Relaxed structures: P-3m1 ZrSe2(0001) on P42/mnm SnO2(100)

5 cells of ZrSe2(0001) on 4 of SnO2(100), with [1-100] along [001]; the film is strained by +0.1% and −2.5% in the plane and +2.2% along its normal. The learned potential PET-MAD placed the film on the substrate, for up to three pairs of terminations. DFT then relaxed up to 6 Å on each side of the interface, with the rest of the substrate held and the rest of the film rigid, and the same atoms of each slab alone.

The interface (64 O, 40 Se, 32 Sn and 20 Zr atoms), relaxed in r2SCAN+rVV10:
156
Lattice="-6.4097 0 0 -3.2048 -9.5039 0 0 0 57.6" pbc="T T F"
O -6.411 -7.779 7.184
O -3.206 -7.779 7.184
O -6.411 -3.027 7.184
O -3.206 -3.027 7.184
Sn -8.013 -7.183 8.218
Sn -4.808 -7.183 8.218
Sn -4.808 -2.431 8.218
Sn -1.603 -2.431 8.218
O -6.41 -6.079 9.077
O -3.205 -6.079 9.077
O -6.41 -1.327 9.077
O -3.205 -1.327 9.077
O -8.013 -8.531 9.735
O -4.809 -8.531 9.735
O -4.809 -3.779 9.735
O -1.604 -3.779 9.735
Sn -6.411 -9.499 10.62
Sn -3.206 -9.499 10.62
Sn -6.411 -4.747 10.62
Sn -3.206 -4.747 10.62
O -8.013 -5.681 11.528
O -4.809 -5.681 11.528
O -4.809 -0.93 11.528
O -1.604 -0.93 11.528
O -6.41 -8.053 12.079
O -3.205 -8.053 12.079
O -6.41 -3.301 12.079
O -3.205 -3.301 12.079
Sn -8.012 -7.128 12.992
Sn -4.807 -7.128 12.992
Sn -4.807 -2.376 12.992
Sn -1.602 -2.376 12.992
O -6.41 -6.204 13.916
O -3.205 -6.204 13.916
O -6.41 -1.452 13.916
O -3.205 -1.452 13.916
O -8.012 -8.58 14.444
O -4.807 -8.58 14.444
O -4.807 -3.828 14.444
O -1.602 -3.828 14.444
Sn -6.41 -4.752 15.368
Sn -3.205 -4.752 15.368
Sn -3.205 0 15.368
Sn 0 0 15.368
O -8.012 -5.676 16.291
O -4.807 -5.676 16.291
O -4.807 -0.923 16.291
O -1.602 -0.923 16.291
O -6.41 -8.052 16.82
O -3.205 -8.052 16.82
O -6.41 -3.3 16.82
O -3.205 -3.3 16.82
Sn -8.012 -7.128 17.744
Sn -4.807 -7.128 17.744
Sn -4.807 -2.376 17.744
Sn -1.602 -2.376 17.744
O -6.41 -6.204 18.667
O -3.205 -6.204 18.667
O -6.41 -1.452 18.667
O -3.205 -1.452 18.667
O -8.012 -8.58 19.196
O -4.807 -8.58 19.196
O -4.807 -3.828 19.196
O -1.602 -3.828 19.196
Sn -6.41 -4.752 20.12
Sn -3.205 -4.752 20.12
Sn -3.205 0 20.12
Sn 0 0 20.12
O -8.012 -5.683 21.029
O -4.807 -5.684 21.029
O -4.808 -0.932 21.028
O -1.602 -0.931 21.029
O -6.41 -8.066 21.59
O -3.204 -8.065 21.589
O -6.41 -3.314 21.589
O -3.204 -3.313 21.588
Sn -8.012 -7.123 22.492
Sn -4.808 -7.123 22.491
Sn -4.808 -2.371 22.49
Sn -1.602 -2.371 22.491
O -6.409 -6.145 23.366
O -3.205 -6.147 23.369
O -6.41 -1.393 23.37
O -3.205 -1.394 23.363
O -8.012 -8.443 24.048
O -4.807 -8.442 24.048
O -4.805 -3.692 24.044
O -1.605 -3.689 24.049
Sn -6.41 -4.805 24.884
Sn -3.206 -4.812 24.887
Sn -6.41 -0.057 24.894
Sn -3.205 -0.058 24.878
O -8.009 -5.454 25.895
O -4.812 -5.444 25.903
O -4.803 -0.702 25.897
O -1.607 -0.699 25.898
Se -3.179 -8.646 28.495
Se -6.386 -6.759 28.506
Se -3.188 -4.844 28.541
Se -6.38 -2.957 28.484
Se -3.192 -1.06 28.541
Zr -7.432 -8.653 30.098
Zr -4.234 -6.751 30.096
Zr -7.432 -4.856 30.092
Zr -4.233 -2.948 30.115
Zr -1.026 -1.055 30.081
Se -5.282 -8.657 31.675
Se -8.495 -6.755 31.679
Se -5.296 -4.855 31.689
Se -2.072 -2.951 31.678
Se -5.303 -1.045 31.685
Se -3.13 -8.654 34.72
Se -6.335 -6.753 34.72
Se -3.13 -4.852 34.72
Se -6.335 -2.952 34.72
Se -3.13 -1.051 34.72
Zr -7.392 -8.653 36.312
Zr -4.187 -6.753 36.312
Zr -7.392 -4.852 36.312
Zr -4.187 -2.951 36.312
Zr -0.983 -1.05 36.312
Se -5.245 -8.654 37.903
Se -8.45 -6.753 37.903
Se -5.245 -4.852 37.903
Se -2.041 -2.951 37.903
Se -5.245 -1.05 37.903
Se -3.13 -8.654 41.048
Se -6.335 -6.753 41.048
Se -3.13 -4.852 41.048
Se -6.335 -2.952 41.048
Se -3.13 -1.051 41.048
Zr -7.392 -8.653 42.64
Zr -4.187 -6.753 42.64
Zr -7.392 -4.852 42.64
Zr -4.187 -2.951 42.64
Zr -0.983 -1.05 42.64
Se -5.245 -8.654 44.231
Se -8.45 -6.753 44.231
Se -5.245 -4.852 44.231
Se -2.041 -2.951 44.231
Se -5.245 -1.05 44.231
Se -3.083 -8.638 47.249
Se -6.288 -6.737 47.249
Se -3.083 -4.836 47.249
Se -6.288 -2.935 47.249
Se -3.083 -1.034 47.249
Zr -7.348 -8.648 48.828
Zr -4.144 -6.747 48.828
Zr -7.348 -4.846 48.828
Zr -4.144 -2.945 48.828
Zr -0.939 -1.044 48.828
Se -5.194 -8.641 50.413
Se -8.399 -6.74 50.413
Se -5.194 -4.839 50.413
Se -1.989 -2.939 50.413
Se -5.194 -1.038 50.413

The strained slab of P-3m1 ZrSe2(0001) alone (40 Se and 20 Zr atoms), relaxed in r2SCAN+rVV10:
60
Lattice="-6.4097 0 0 -3.2048 -9.5039 0 0 0 35.84" pbc="T T F"
Se -3.177 -8.659 6.989
Se -6.382 -6.757 6.99
Se -3.18 -4.857 6.989
Se -6.382 -2.957 6.989
Se -3.179 -1.056 6.989
Zr -7.429 -8.664 8.575
Zr -4.227 -6.764 8.575
Zr -7.433 -4.863 8.576
Zr -4.227 -2.961 8.574
Zr -1.021 -1.063 8.573
Se -5.287 -8.659 10.154
Se -8.49 -6.756 10.154
Se -5.284 -4.855 10.153
Se -2.08 -2.956 10.155
Se -5.285 -1.056 10.153
Se -3.119 -8.662 13.158
Se -6.324 -6.761 13.158
Se -3.119 -4.86 13.158
Se -6.324 -2.959 13.158
Se -3.119 -1.058 13.158
Zr -7.382 -8.661 14.749
Zr -4.177 -6.76 14.749
Zr -7.382 -4.859 14.749
Zr -4.177 -2.959 14.749
Zr -0.972 -1.058 14.749
Se -5.235 -8.661 16.341
Se -8.44 -6.76 16.341
Se -5.235 -4.86 16.341
Se -2.03 -2.959 16.341
Se -5.235 -1.058 16.341
Se -3.119 -8.662 19.486
Se -6.324 -6.761 19.486
Se -3.119 -4.86 19.486
Se -6.324 -2.959 19.486
Se -3.119 -1.058 19.486
Zr -7.382 -8.661 21.077
Zr -4.177 -6.76 21.077
Zr -7.382 -4.859 21.077
Zr -4.177 -2.959 21.077
Zr -0.972 -1.058 21.077
Se -5.235 -8.661 22.669
Se -8.44 -6.76 22.669
Se -5.235 -4.86 22.669
Se -2.03 -2.959 22.669
Se -5.235 -1.058 22.669
Se -3.072 -8.645 25.687
Se -6.277 -6.745 25.687
Se -3.072 -4.844 25.687
Se -6.277 -2.943 25.687
Se -3.072 -1.042 25.687
Zr -7.338 -8.655 27.266
Zr -4.133 -6.754 27.266
Zr -7.338 -4.854 27.266
Zr -4.133 -2.953 27.266
Zr -0.928 -1.052 27.266
Se -5.183 -8.649 28.851
Se -8.388 -6.748 28.851
Se -5.183 -4.847 28.851
Se -1.979 -2.946 28.851
Se -5.183 -1.045 28.851
